Relaxed surfaces of ZnCN2 (R-3m)

Miller indices refer to the conventional cell with roughly a = 3.3 Å, c = 14.1 Å. A slab's termination, or an adsorbate's site, needn't be the most stable one. Unless it was free, the lattice is the bulk crystal's, which may come from another functional.

A (01-12) slab (6 C, 12 N and 6 Zn atoms), relaxed in r2SCAN+rVV10:
24
Lattice="3.2192 0 0 0 5.0225 0 0 0 27.797" pbc="T T F"
N 0 0.389 7.081
C 0 1.559 7.407
Zn 1.61 4.149 7.549
N 0 2.746 7.771
N 1.61 4.341 9.647
C 1.61 0.476 10.044
Zn 0 2.974 9.995
N 1.61 1.633 10.44
N 0 3.297 12.177
Zn 1.61 1.945 12.614
C 0 4.444 12.606
N 0 0.57 13.035
N 1.61 2.253 14.762
Zn 0 0.878 15.183
C 1.61 3.402 15.191
N 1.61 4.548 15.62
N 0 1.19 17.357
C 0 2.347 17.753
Zn 1.61 4.872 17.802
N 0 3.505 18.15
N 1.61 0.077 20.026
Zn 0 3.697 20.248
C 1.61 1.264 20.39
N 1.61 2.435 20.716

A (11-20) slab (7 C, 14 N and 7 Zn atoms), relaxed in r2SCAN+rVV10:
28
Lattice="5.0225 0 0 -2.0633 5.18 0 0 0 23.5975" pbc="T T F"
N 0.459 1.906 6.947
C 1.48 2.59 6.915
N 2.5 3.274 6.947
Zn 0 0 7.177
Zn -1.032 2.59 8.434
C 2.511 0 8.589
N 3.611 0.532 8.596
N -0.652 4.648 8.596
Zn 0 0 10.231
N 0.352 2.105 10.181
C 1.48 2.59 10.184
N 2.607 3.075 10.181
C 2.511 0 11.799
N 3.643 0.465 11.799
Zn -1.032 2.59 11.799
N -0.684 4.715 11.799
Zn 0 0 13.367
N 0.352 2.105 13.417
C 1.48 2.59 13.414
N 2.607 3.075 13.417
C 2.511 0 15.008
N 3.611 0.532 15.001
N -0.652 4.648 15.001
Zn -1.032 2.59 15.164
Zn 0 0 16.421
N 0.459 1.906 16.651
C 1.48 2.59 16.683
N 2.5 3.274 16.651
